Relaxed structures from a DFT study of Re on Si's site in SiO2 (P3221)

They can include metastable forms and reference structures, such as a clean host or a free molecule. Learned potentials proposed many of the starting structures, and made any amorphous part.

A periodic cell (O96ReSi47, net moment 1 μB), relaxed in HSE06:
144
Lattice="-12.2981 4.2602 0 -2.4596 -12.7805 0 7.3788 4.2602 10.8321" pbc="T T T"
Si -3.585 -6.27 0.009
Si -10.995 -2.017 0.004
Si -6.07 -2.008 0.001
Si -8.557 2.265 0
O -12.008 2.465 0.631
O -7.099 2.524 0.629
O -4.586 -10.342 0.668
O -7.103 -6 0.684
O -2.157 -5.977 0.69
O -9.544 -1.755 0.651
O -4.626 -1.775 0.671
O -12.029 -5.569 0.953
O -9.612 -6.704 1.106
O -4.628 -6.749 1.141
O -7.085 -2.503 1.15
O -4.625 1.8 1.139
O -11.991 -2.497 1.173
O -2.171 -2.5 1.171
O -9.546 1.759 1.168
O -2.18 -11.279 1.379
Si -6.073 -6.519 1.807
Si -1.144 -6.524 1.819
Si -3.628 -2.294 1.827
Si -8.53 -2.242 1.805
Si -11.007 1.996 1.802
Si -6.083 2.028 1.78
Si -3.666 -10.854 1.89
Si -10.988 -6.393 1.884
O -6.586 -7.911 2.429
O -1.688 -7.92 2.411
O -11.607 -7.804 2.367
O -6.583 0.642 2.425
O -4.121 -3.694 2.455
O -9.034 -3.621 2.466
O 0.784 -3.637 2.47
O -1.811 0.592 2.526
O 1.346 -1.115 2.929
O -6.024 3.147 2.94
O -3.549 -9.681 2.987
O -5.994 -5.427 2.991
O -1.049 -5.441 3.012
O -3.606 -1.211 3.023
O -8.447 -1.115 2.957
O -10.756 -5.463 3.176
Si -10.028 4.309 3.545
Si -7.536 -8.508 3.588
Si -2.599 -8.529 3.593
Si -5.056 -4.289 3.63
Si -0.134 -4.272 3.634
Si -7.498 0.017 3.598
Si -9.874 -4.229 3.698
Si -2.709 -0.055 3.688
O -3.514 -7.366 4.214
O -8.459 -7.348 4.218
O -10.821 -3.095 4.327
O -5.975 -3.129 4.257
O -1.09 -3.142 4.266
O -3.64 1.086 4.331
O -8.413 1.163 4.26
O 1.34 1.151 4.254
O -6.553 -0.624 4.734
O -4.144 3.635 4.738
O -9.054 3.683 4.663
O -1.659 -9.125 4.758
O -4.151 -4.91 4.814
O 0.812 -4.864 4.798
O -8.884 -4.804 4.834
O -1.747 -0.663 4.827
Si -8.488 -6.256 5.407
Si -3.599 -6.298 5.416
Si -6.058 -2 5.405
Si -1.179 -2.038 5.438
Si -8.524 2.337 5.359
Si -3.652 2.268 5.428
Si 1.297 2.27 5.412
Si 1.341 -6.228 5.47
O -7.02 -6.126 6.04
O -2.184 2.504 6.045
O -7.077 2.688 5.982
O -2.16 -6.028 6.082
O -4.612 -1.765 6.078
O 0.276 -1.763 6.063
O 2.75 2.497 6.06
O -9.535 -1.683 6.163
O -4.582 -6.9 6.547
O 2.769 -2.41 6.526
O -7.071 6.052 6.543
O 0.307 -6.754 6.588
O -2.166 -2.57 6.597
O -7.079 -2.487 6.552
O -4.66 1.84 6.607
O 0.282 1.788 6.566
Si -6.038 -6.67 7.187
Si -1.142 -6.507 7.238
Si -3.617 -2.289 7.234
Si 1.318 -2.229 7.199
Si -1.174 2.019 7.207
Si 3.776 2.012 7.203
Si -6.146 2.096 7.157
Si -8.5 -2.252 7.264
O -6.802 0.709 7.623
O -1.695 0.635 7.838
O -4.157 4.758 7.833
O -1.661 -7.881 7.893
O -4.165 -3.666 7.865
O -9.036 -3.643 7.869
O 0.834 -3.614 7.866
O 3.274 0.628 7.854
O -5.943 -5.574 8.354
O -1.045 -5.375 8.383
O -3.51 -1.175 8.395
O 1.383 -1.113 8.359
O -6.084 3.101 8.418
O -1.09 3.138 8.367
O 3.845 3.127 8.365
O 3.933 -5.453 8.477
Si -7.439 0.045 8.941
Si 2.323 -8.525 9.023
Si -5.11 -4.357 8.968
Si -0.095 -4.245 9.027
Si -2.595 -0.001 9.014
Si 2.34 0.002 9.012
Si -5.099 4.22 9.031
Si -0.149 4.264 9.031
O -6.237 -3.294 9.467
O 1.391 -7.386 9.673
O 3.927 -3.177 9.74
O -1.036 -3.125 9.696
O -3.521 1.135 9.672
O 1.413 1.136 9.675
O -6.008 5.391 9.66
O -1.088 5.402 9.678
O -6.176 -0.444 9.833
O 3.277 -0.654 10.147
O -1.625 -0.605 10.149
O -4.197 -4.883 10.19
O 0.861 -4.875 10.166
O -4.162 3.613 10.191
O 0.782 3.627 10.183
O 5.698 3.621 10.188
Si 1.336 -6.263 10.828
Re -6.097 -2.044 10.827
Si -1.157 -1.983 10.829
Si 6.209 2.238 10.83

A periodic cell (O96ReSi47, charge +1, net moment 2 μB), relaxed in HSE06:
144
Lattice="-12.2981 4.2602 0 -2.4596 -12.7805 0 7.3788 4.2602 10.8321" pbc="T T T"
Si -8.487 -6.263 -0.001
Re -13.444 -6.245 0.001
Si -3.635 -6.226 0.008
Si -11.007 -2.034 0.01
Si -1.171 -2.011 0.001
Si -8.537 2.233 0.005
O -4.606 -10.283 0.64
O -7.044 -6.002 0.648
O -2.163 -6.031 0.629
O -4.628 -1.784 0.646
O -12.01 2.503 0.636
O -7.087 2.486 0.642
O -11.824 -5.801 0.716
O -9.56 -1.774 0.661
O -7.09 -2.498 1.147
O -4.611 1.791 1.149
O -9.471 -6.791 1.179
O -4.605 -6.748 1.182
O -12.014 -2.547 1.162
O -2.172 -2.496 1.169
O -9.555 1.758 1.158
O -2.219 -11.079 1.344
Si -6.063 -6.513 1.824
Si -1.169 -6.542 1.795
Si -3.635 -2.287 1.812
Si -8.532 -2.25 1.809
Si -11.014 1.992 1.798
Si -6.07 2.005 1.798
Si -3.749 -10.773 1.904
Si -10.872 -6.502 1.887
O -11.595 -7.85 2.367
O -6.589 -7.901 2.445
O -1.704 -7.948 2.4
O 0.76 -3.642 2.445
O -6.566 0.621 2.448
O -4.134 -3.674 2.459
O -9.031 -3.632 2.469
O -1.796 0.621 2.489
O 1.351 -1.125 2.935
O -6.013 3.133 2.947
O -3.62 -9.634 3.017
O -6.008 -5.411 2.998
O -1.082 -5.44 2.969
O -3.599 -1.185 2.993
O -8.449 -1.125 2.962
O -10.808 -5.447 3.083
Si -7.532 -8.517 3.6
Si -2.622 -8.507 3.61
Si -5.072 -4.266 3.633
Si -0.156 -4.283 3.608
Si -7.507 0.009 3.607
Si -10.02 4.281 3.572
Si -9.904 -4.242 3.673
Si -2.692 -0.043 3.66
O -8.474 -7.372 4.232
O -3.513 -7.325 4.216
O -8.435 1.16 4.244
O 1.355 1.159 4.229
O -10.864 -3.125 4.306
O -5.999 -3.112 4.263
O -1.094 -3.15 4.263
O -3.615 1.095 4.314
O -9.05 3.671 4.697
O -1.69 -9.138 4.76
O -4.161 -4.875 4.819
O 0.794 -4.891 4.76
O -8.947 -4.845 4.818
O -6.579 -0.613 4.772
O -1.702 -0.649 4.773
O -4.143 3.629 4.757
Si -8.514 -6.276 5.417
Si -3.606 -6.259 5.42
Si 1.317 -6.248 5.443
Si -6.067 -1.992 5.419
Si -1.148 -2.019 5.41
Si -8.526 2.307 5.371
Si -3.644 2.257 5.434
Si 1.285 2.259 5.41
O 0.311 -1.754 6.034
O -7.076 2.614 6.002
O -7.051 -6.111 6.057
O -2.161 -6.006 6.077
O -4.613 -1.766 6.081
O -9.544 -1.711 6.123
O -2.184 2.483 6.066
O 2.738 2.493 6.057
O 2.778 -2.443 6.547
O -4.592 -6.856 6.551
O 0.299 -6.756 6.582
O -7.074 -2.475 6.586
O -2.134 -2.501 6.592
O 0.275 1.748 6.555
O -4.65 1.802 6.608
O -7.09 6.028 6.555
Si -6.049 -6.64 7.192
Si -1.152 -6.511 7.229
Si -8.524 -2.258 7.241
Si -3.592 -2.276 7.217
Si 1.319 -2.235 7.198
Si -1.171 1.987 7.221
Si 3.757 2.004 7.208
Si -6.123 2.073 7.18
O -6.731 0.682 7.734
O -4.086 -3.692 7.824
O 0.812 -3.624 7.84
O -1.679 -7.888 7.872
O -9.034 -3.642 7.876
O -1.694 0.604 7.865
O 3.25 0.626 7.864
O -4.134 4.789 7.864
O -5.947 -5.516 8.351
O -1.065 -5.386 8.382
O -3.545 -1.193 8.421
O 1.38 -1.129 8.369
O -6.068 3.117 8.405
O -1.078 3.107 8.378
O 3.835 3.127 8.364
O 3.882 -5.444 8.462
Si -4.999 -4.384 8.936
Si -7.598 0.106 8.943
Si 2.312 -8.528 9.02
Si -0.114 -4.247 9.004
Si -2.605 -0.024 9.036
Si 2.304 0.017 9.02
Si -5.09 4.229 9.041
Si -0.15 4.254 9.022
O -6.031 -3.218 9.506
O 1.361 1.157 9.649
O 1.388 -7.379 9.667
O -1.045 -3.115 9.671
O 3.765 -3.076 9.655
O -3.55 1.104 9.684
O -5.999 5.397 9.67
O -1.098 5.391 9.665
O -6.503 -0.371 10.101
O -4.135 -4.89 10.188
O 0.831 -4.869 10.156
O -1.67 -0.636 10.2
O 3.226 -0.588 10.202
O -4.171 3.598 10.202
O 0.783 3.648 10.189
O 5.702 3.634 10.185
Si 1.307 -6.254 10.812
Si 1.296 2.26 10.824

A periodic cell (O96ReSi47, charge +2, net moment 1 μB), relaxed in HSE06:
144
Lattice="-12.2981 4.2602 0 -2.4596 -12.7805 0 7.3788 4.2602 10.8321" pbc="T T T"
Si -3.618 -6.221 0.031
Si -10.999 -2.015 0.019
Si -1.177 -2.017 0
Si -8.537 2.213 0.022
O -4.61 -10.301 0.628
O -12.01 2.501 0.624
O -7.076 -5.998 0.674
O -2.151 -6.011 0.651
O -9.553 -1.765 0.666
O -4.623 -1.779 0.651
O -7.089 2.481 0.651
O -11.996 -5.794 0.914
O -9.55 -6.768 1.102
O -2.224 -11.126 1.231
O -4.615 -6.731 1.183
O -12.009 -2.549 1.163
O -7.084 -2.501 1.154
O -2.169 -2.501 1.174
O -9.562 1.75 1.171
O -4.611 1.787 1.159
Si -6.072 -6.503 1.833
Si -1.155 -6.529 1.811
Si -3.633 -2.287 1.815
Si -8.525 -2.245 1.814
Si -11.027 1.987 1.797
Si -6.07 2.004 1.811
Si -3.781 -10.791 1.897
Si -10.842 -6.538 1.978
O -1.697 -7.953 2.378
O -11.569 -7.885 2.406
O -6.582 -7.901 2.443
O -4.136 -3.673 2.461
O -9.036 -3.628 2.472
O 0.738 -3.637 2.453
O -6.564 0.626 2.469
O -1.752 0.59 2.485
O 1.329 -1.116 2.925
O -6.018 3.148 2.945
O -3.551 -9.662 2.984
O -1.075 -5.453 3.001
O -6.014 -5.404 3.007
O -3.59 -1.182 2.997
O -8.449 -1.124 2.971
O -10.775 -5.459 3.13
Si -7.536 -8.504 3.597
Si -2.6 -8.503 3.607
Si -5.069 -4.264 3.639
Si -0.161 -4.278 3.63
Si -7.512 0.011 3.621
Si -10.043 4.264 3.597
Si -9.886 -4.221 3.698
Si -2.677 -0.051 3.665
O -8.479 -7.342 4.205
O -3.52 -7.343 4.209
O 1.345 1.181 4.2
O -1.111 -3.157 4.287
O -10.884 -3.123 4.302
O -5.989 -3.11 4.281
O -3.579 1.126 4.281
O -8.441 1.164 4.258
O -9.101 3.661 4.739
O -1.67 -9.124 4.757
O -4.153 -4.883 4.817
O 0.802 -4.878 4.774
O -8.932 -4.817 4.845
O -6.592 -0.612 4.792
O -1.7 -0.649 4.79
O -4.153 3.648 4.761
Si -8.511 -6.267 5.415
Si -3.6 -6.269 5.414
Si 1.313 -6.246 5.443
Si -6.061 -1.986 5.429
Si -1.149 -2.021 5.43
Si -8.533 2.303 5.39
Si -3.634 2.273 5.417
Si 1.29 2.265 5.405
O -7.043 -6.121 6.048
O 0.32 -1.767 6.036
O 2.747 2.482 6.042
O -7.076 2.646 5.991
O -2.152 -6.023 6.063
O -9.528 -1.738 6.092
O -4.608 -1.74 6.09
O -2.178 2.512 6.052
O 0.274 1.753 6.542
O -7.084 6.022 6.546
O -4.583 -6.847 6.562
O 0.31 -6.747 6.597
O -7.052 -2.477 6.615
O -2.135 -2.485 6.625
O 2.797 -2.461 6.584
O -4.646 1.797 6.58
Si -6.047 -6.645 7.186
Si -1.151 -6.513 7.23
Si -8.528 -2.283 7.219
Si -3.595 -2.241 7.232
Si 1.322 -2.244 7.206
Si -1.171 2.004 7.206
Si 3.76 1.994 7.199
Si -6.11 2.099 7.152
O -6.746 0.703 7.687
O 0.821 -3.636 7.846
O -1.714 0.62 7.839
O 3.246 0.617 7.85
O -1.674 -7.888 7.878
O -9.027 -3.652 7.885
O -4.131 -3.637 7.865
O -4.125 4.792 7.873
O -5.965 -5.503 8.345
O -1.083 -5.378 8.377
O 3.851 -5.443 8.432
O 1.373 -1.136 8.377
O -6.048 3.107 8.403
O -1.076 3.109 8.375
O 3.836 3.116 8.357
O -3.561 -1.173 8.452
Si -4.986 -4.419 8.942
Si -7.631 0.113 8.855
Si 2.304 -8.539 9.02
Si -0.122 -4.25 9.001
Si -2.602 0.007 9.028
Si 2.308 0.01 9.012
Si -5.087 4.233 9.045
Si -0.146 4.251 9.025
O -6.065 -3.249 9.612
O 1.378 -7.387 9.659
O -1.043 -3.103 9.658
O 3.834 -3.139 9.735
O -3.555 1.118 9.693
O 1.376 1.145 9.663
O -6.009 5.398 9.662
O -1.098 5.39 9.669
O -6.398 -0.517 9.902
O -4.146 -4.899 10.207
O 0.816 -4.876 10.159
O -1.659 -0.607 10.184
O 3.252 -0.616 10.168
O -4.173 3.614 10.217
O 0.782 3.641 10.192
O 5.696 3.635 10.191
Si 1.286 -6.265 10.804
Re -6.052 -1.97 10.83
Si -1.113 -1.982 10.806
Si 1.302 2.256 10.83

A periodic cell (O96ReSi47, charge -2, net moment 3 μB), relaxed in HSE06:
144
Lattice="-12.2981 4.2602 0 -2.4596 -12.7805 0 7.3788 4.2602 10.8321" pbc="T T T"
Si -13.464 -6.282 0.007
Si -8.558 -6.335 0
Si -3.619 -6.217 0.002
Si -10.994 -2.005 -0.001
Si -1.152 -1.964 0.002
Si -8.589 2.247 0.061
O -4.625 -10.378 0.569
O -2.176 -5.878 0.633
O -4.642 -1.743 0.612
O -7.109 -6.065 0.658
O -12.013 -6.043 0.651
O -9.57 -1.789 0.704
O -7.116 2.483 0.673
O -12.022 2.567 0.688
O -12.049 -2.482 1.116
O -7.079 -2.492 1.089
O -2.187 -2.446 1.141
O -4.635 1.744 1.11
O -2.176 -11.025 1.165
O -9.572 -6.813 1.165
O -4.612 -6.746 1.155
O -9.569 1.902 1.298
Si -3.646 -10.792 1.778
Si -11.014 -6.524 1.831
Si -6.07 -6.521 1.797
Si -1.19 -6.464 1.773
Si -8.499 -2.272 1.804
Si -3.648 -2.226 1.78
Si -6.071 1.995 1.789
Si -11.042 2.116 1.896
O -1.811 -7.838 2.303
O -4.145 -3.606 2.445
O -11.563 -7.85 2.54
O -6.543 -7.906 2.462
O -8.939 -3.663 2.482
O 0.743 -3.55 2.494
O -6.558 0.628 2.483
O -1.683 0.618 2.461
O -3.65 -9.613 2.867
O -6.001 -5.382 2.937
O -10.89 -5.337 2.908
O -3.581 -1.107 2.941
O -5.959 3.119 2.943
O -1.046 -5.404 2.974
O -8.405 -1.143 2.951
O 1.271 -1.021 3.042
Si -2.643 -8.523 3.513
Si -7.49 -8.531 3.603
Si -5.05 -4.269 3.608
Si -9.944 -4.249 3.609
Si -7.495 -0.009 3.629
Si -2.613 -0.009 3.617
Si -0.123 -4.269 3.652
Si 2.225 0.111 3.732
O -8.424 -7.386 4.236
O -3.564 -7.413 4.237
O -10.835 -3.064 4.207
O -1.108 -3.183 4.32
O -5.985 -3.144 4.285
O -8.437 1.111 4.289
O -3.53 1.131 4.285
O 1.353 1.231 4.404
O -1.6 -9.186 4.485
O -4.111 -4.916 4.738
O -9.073 -4.923 4.792
O 0.871 -4.874 4.753
O -1.702 -0.68 4.756
O -6.548 -0.638 4.775
O -9.094 3.602 4.781
O -4.117 3.628 4.774
Si -8.491 -6.285 5.414
Si -3.581 -6.297 5.41
Si 1.424 -6.244 5.43
Si -6.023 -2.009 5.431
Si -1.149 -2.027 5.439
Si -8.565 2.246 5.431
Si -3.595 2.258 5.44
Si 1.377 2.502 5.608
O -9.333 -1.721 5.915
O 2.999 2.231 5.883
O -7.027 -5.99 6.012
O -4.55 -1.769 6.032
O 0.312 -1.769 6.047
O -2.164 -6.054 6.087
O -7.111 2.505 6.087
O -2.167 2.497 6.109
O -4.629 -6.787 6.544
O 0.272 1.681 6.544
O -6.974 -2.472 6.647
O -2.124 -2.483 6.638
O 2.744 -2.54 6.594
O -4.639 1.776 6.572
O -6.915 5.933 6.637
O 0.623 -6.737 6.679
O -1.015 -8.967 6.785
Si -6.059 -6.511 7.194
Si -3.592 -2.255 7.239
Si 1.282 -2.282 7.232
Si -8.478 -2.216 7.184
Si 3.874 1.922 7.17
Si -6.084 2.025 7.228
Re -1.233 -7.221 7.335
Si -1.113 2.012 7.252
O -9.011 -3.585 7.841
O -4.155 4.905 7.845
O -4.143 -3.619 7.881
O 0.727 -3.634 7.876
O -6.57 0.642 7.889
O -1.664 0.629 7.903
O 3.339 0.585 7.902
O 3.832 -5.35 8.346
O 3.926 3.089 8.291
O -5.994 -5.397 8.359
O -3.56 -1.122 8.383
O 1.381 -1.124 8.356
O -5.999 3.142 8.388
O -1.082 3.135 8.405
O -1.123 -5.525 8.463
Si 2.335 -8.519 8.955
Si -0.21 -4.37 8.991
Si -5.062 -4.27 9.031
Si -7.52 0.014 9.03
Si -2.594 -0.011 9.04
Si 2.308 0.021 8.998
Si -5.049 4.275 9.026
Si -0.187 4.399 8.978
O 1.346 -7.444 9.629
O 1.385 1.19 9.603
O -1.097 -3.188 9.689
O -6.013 -3.146 9.686
O 3.879 -3.089 9.692
O -3.533 1.118 9.698
O -5.964 5.402 9.714
O -1.263 5.292 9.856
O 5.73 3.651 10.128
O -4.145 -4.899 10.191
O 0.825 -4.895 10.15
O -1.69 -0.681 10.195
O -6.601 -0.648 10.175
O 3.178 -0.603 10.205
O -4.098 3.632 10.156
O 0.77 3.699 10.154
Si 1.284 -6.298 10.765
Si 1.284 2.317 10.759

A periodic cell (O96ReSi47, charge -1, net moment 4 μB), relaxed in HSE06:
144
Lattice="-12.2981 4.2602 0 -2.4596 -12.7805 0 7.3788 4.2602 10.8321" pbc="T T T"
Re -13.461 -6.244 0.004
Si -6.106 -1.986 0.013
Si -6.029 -10.518 0.059
Si -8.46 -6.338 0.106
O -2.178 -6.102 0.471
O -11.63 -6.624 0.563
O -6.957 -6.047 0.617
O -7.097 2.577 0.613
O -9.589 -1.82 0.662
O -4.657 -1.76 0.673
O -11.99 2.577 0.691
O -4.626 -10.305 0.783
O -12.064 -2.575 1.107
O -7.116 -2.518 1.15
O -2.167 -2.418 1.121
O -9.526 1.805 1.112
O -4.662 1.75 1.13
O -4.559 -6.802 1.16
O -9.238 -6.853 1.42
O -2.083 -10.646 1.74
Si -1.234 -6.537 1.708
Si -6.002 -6.541 1.822
Si -8.563 -2.286 1.814
Si -3.606 -2.227 1.804
Si -10.956 2.036 1.802
Si -6.107 2.037 1.769
Si -10.793 -6.757 1.882
Si -3.64 -10.634 2.023
O -1.784 -7.847 2.449
O -11.459 0.621 2.387
O -6.669 0.667 2.399
O -6.54 -7.89 2.518
O -9.077 -3.654 2.479
O -4.07 -3.622 2.458
O -1.682 0.709 2.576
O -8.783 4.713 2.708
O -1.146 -5.319 2.769
O -10.92 -5.497 2.9
O -5.975 3.125 2.949
O -5.918 -5.4 2.961
O -8.458 -1.151 2.953
O -3.526 -1.119 2.971
O 1.443 -1.15 2.997
O -3.834 -9.487 3.163
Si -0.163 -4.266 3.484
Si -7.506 -8.538 3.637
Si -2.675 -8.472 3.643
Si -10.049 -4.337 3.572
Si -5.019 -4.236 3.609
Si -7.525 -0.002 3.587
Si -2.612 0.01 3.668
Si -9.917 4.204 3.721
O -1.027 -3.082 4.145
O -11.09 -3.258 4.168
O -5.984 -3.1 4.21
O -8.463 -7.421 4.288
O -3.47 -7.257 4.324
O -8.482 1.089 4.283
O 1.45 1.111 4.31
O -3.598 1.074 4.362
O 0.692 -4.988 4.642
O -1.7 -9.164 4.732
O -6.514 -0.598 4.696
O -9.114 -4.919 4.756
O -4.108 -4.8 4.813
O -1.644 -0.623 4.791
O -4.166 3.586 4.822
O -9.129 3.549 4.962
Si 1.214 -6.362 5.29
Si -8.56 -6.277 5.415
Si -6.046 -1.985 5.379
Si -1.089 -2.019 5.357
Si 1.301 2.266 5.416
Si -3.593 -6.168 5.485
Si -8.555 2.155 5.492
Si -3.651 2.216 5.495
O -9.578 -1.919 5.799
O -7.104 -6.022 6.047
O 0.361 -1.801 6.021
O -4.601 -1.818 6.069
O -7.09 2.39 6.1
O 2.733 2.551 6.104
O -2.156 -5.934 6.167
O -2.2 2.435 6.152
O 0.285 -6.775 6.541
O -2.09 -2.561 6.478
O -7.125 -2.431 6.479
O -4.633 -6.73 6.577
O 2.753 -2.636 6.643
O 0.287 1.765 6.57
O -7.101 6.022 6.584
O -4.64 1.73 6.672
Si -8.605 -2.195 7.053
Si -6.09 -6.494 7.212
Si -3.533 -2.366 7.159
Si 1.306 -2.271 7.244
Si 3.757 2.048 7.243
Si -1.134 -6.524 7.26
Si -6.102 1.967 7.3
Si -1.144 1.965 7.276
O -3.899 -3.849 7.678
O -9.045 -3.53 7.84
O -1.665 -7.923 7.858
O 0.716 -3.602 7.916
O 3.252 0.684 7.927
O -4.129 4.904 7.872
O 3.57 -5.16 7.987
O -6.611 0.63 8.023
O -1.582 0.582 7.974
O -6.011 -5.346 8.325
O -3.394 -1.264 8.331
O 1.383 -1.09 8.34
O -1.068 3.109 8.412
O -6.049 3.179 8.363
O 3.878 3.19 8.374
O -0.993 -5.484 8.479
Si -4.978 -4.205 8.844
Si 4.454 -4.192 8.93
Si 2.371 -8.457 9.006
Si 2.28 0.047 9.043
Si -5.052 4.252 9.021
Si -0.142 4.267 9.033
Si -0.119 -4.289 9.104
O -5.732 -2.838 9.1
Si -2.548 -0.12 9.067
O 3.583 -2.913 9.439
O 1.324 1.193 9.648
O -1.068 5.426 9.645
O 1.444 -7.355 9.713
O -3.532 0.998 9.692
O -5.93 5.396 9.728
O -1.092 -3.209 9.787
O -4.18 -4.868 10.093
O -4.115 3.533 10.117
O 5.8 3.669 10.114
O 4.885 -4.96 10.226
O 0.88 -4.863 10.232
O 0.773 3.671 10.223
O -1.674 -0.73 10.282
O 3.151 -0.536 10.271
Si 3.692 -1.983 10.751
Si -3.639 2.159 10.807
Si 6.265 2.307 10.826
Si -1.164 6.578 10.773

A periodic cell (O96ReSi47, charge +1, net moment 2 μB), relaxed in HSE06:
144
Lattice="-12.2981 4.2602 0 -2.4596 -12.7805 0 7.3788 4.2602 10.8321" pbc="T T T"
Si -8.488 -6.263 0.001
Re -13.446 -6.245 0.003
Si -3.636 -6.227 0.01
Si -11.008 -2.035 0.012
Si -1.172 -2.012 0.003
Si -8.538 2.233 0.007
O -4.606 -10.284 0.643
O -2.164 -6.032 0.631
O -4.629 -1.785 0.648
O -12.012 2.502 0.639
O -7.087 2.485 0.644
O -7.045 -6.002 0.651
O -11.825 -5.802 0.718
O -9.561 -1.775 0.663
O -7.091 -2.499 1.148
O -9.472 -6.793 1.181
O -4.607 -6.749 1.184
O -12.015 -2.548 1.164
O -2.173 -2.498 1.17
O -9.556 1.757 1.16
O -4.612 1.79 1.15
O -2.22 -11.08 1.347
Si -6.064 -6.514 1.826
Si -1.17 -6.544 1.797
Si -8.533 -2.251 1.811
Si -3.636 -2.288 1.813
Si -11.015 1.991 1.8
Si -6.07 2.004 1.801
Si -3.75 -10.774 1.906
Si -10.873 -6.503 1.888
O -1.705 -7.95 2.401
O -11.596 -7.852 2.369
O -6.59 -7.902 2.446
O 0.76 -3.643 2.446
O -6.567 0.62 2.449
O -4.135 -3.676 2.46
O -9.032 -3.634 2.47
O -1.797 0.62 2.491
O 1.351 -1.126 2.938
O -6.013 3.131 2.95
O -3.621 -9.636 3.02
O -6.008 -5.412 3
O -1.082 -5.442 2.971
O -3.599 -1.187 2.996
O -8.45 -1.127 2.964
O -10.808 -5.448 3.085
Si -7.532 -8.519 3.602
Si -2.622 -8.509 3.612
Si -5.072 -4.268 3.635
Si -0.157 -4.285 3.61
Si -7.507 0.007 3.609
Si -10.02 4.28 3.574
Si -9.904 -4.244 3.675
Si -2.692 -0.045 3.662
O -8.473 -7.374 4.235
O -3.513 -7.326 4.218
O -8.435 1.158 4.246
O 1.355 1.157 4.232
O -1.093 -3.152 4.265
O -10.864 -3.127 4.308
O -5.999 -3.114 4.266
O -3.615 1.093 4.316
O -9.05 3.67 4.698
O -1.69 -9.14 4.762
O -4.161 -4.876 4.821
O 0.794 -4.892 4.762
O -8.947 -4.847 4.819
O -1.702 -0.651 4.775
O -6.579 -0.614 4.773
O -4.142 3.628 4.759
Si -8.514 -6.278 5.419
Si -3.605 -6.26 5.422
Si 1.318 -6.249 5.445
Si -6.066 -1.993 5.421
Si -1.147 -2.02 5.412
Si -8.526 2.306 5.373
Si -3.644 2.256 5.436
Si 1.286 2.258 5.412
O 0.311 -1.755 6.035
O -7.075 2.613 6.004
O -7.05 -6.112 6.058
O -2.161 -6.007 6.079
O -4.612 -1.767 6.083
O -9.544 -1.713 6.125
O -2.183 2.481 6.068
O 2.739 2.492 6.058
O 2.779 -2.444 6.549
O -4.592 -6.857 6.554
O 0.299 -6.757 6.585
O -7.074 -2.476 6.588
O -2.133 -2.502 6.594
O 0.276 1.747 6.558
O -4.65 1.801 6.61
O -7.089 6.027 6.558
Si -6.048 -6.641 7.194
Si -1.152 -6.512 7.232
Si -8.524 -2.258 7.243
Si -3.591 -2.276 7.219
Si 1.32 -2.235 7.2
Si -1.17 1.987 7.223
Si 3.757 2.004 7.21
Si -6.123 2.072 7.182
O -6.731 0.682 7.736
O -4.086 -3.692 7.826
O 0.813 -3.624 7.842
O -1.678 -7.888 7.874
O -9.033 -3.642 7.879
O -1.693 0.603 7.868
O 3.25 0.626 7.867
O -4.134 4.789 7.867
O -5.947 -5.516 8.352
O -1.064 -5.386 8.384
O -3.545 -1.193 8.422
O 1.38 -1.129 8.371
O -6.068 3.117 8.406
O -1.078 3.107 8.38
O 3.835 3.127 8.365
O 3.882 -5.444 8.463
Si -4.999 -4.384 8.938
Si -7.598 0.106 8.945
Si 2.312 -8.528 9.022
Si -0.114 -4.247 9.006
Si -2.605 -0.025 9.038
Si 2.304 0.017 9.022
Si -5.091 4.228 9.042
Si -0.15 4.253 9.025
O -6.031 -3.219 9.508
O 1.388 -7.38 9.668
O -1.045 -3.115 9.672
O 3.765 -3.076 9.656
O -3.55 1.104 9.685
O 1.361 1.157 9.651
O -5.999 5.397 9.671
O -1.098 5.391 9.667
O -6.504 -0.371 10.103
O -4.136 -4.89 10.19
O 0.831 -4.869 10.158
O -1.671 -0.636 10.202
O 3.225 -0.588 10.205
O -4.172 3.597 10.204
O 0.783 3.648 10.192
O 5.701 3.633 10.188
Si 1.306 -6.254 10.814
Si 1.295 2.26 10.826
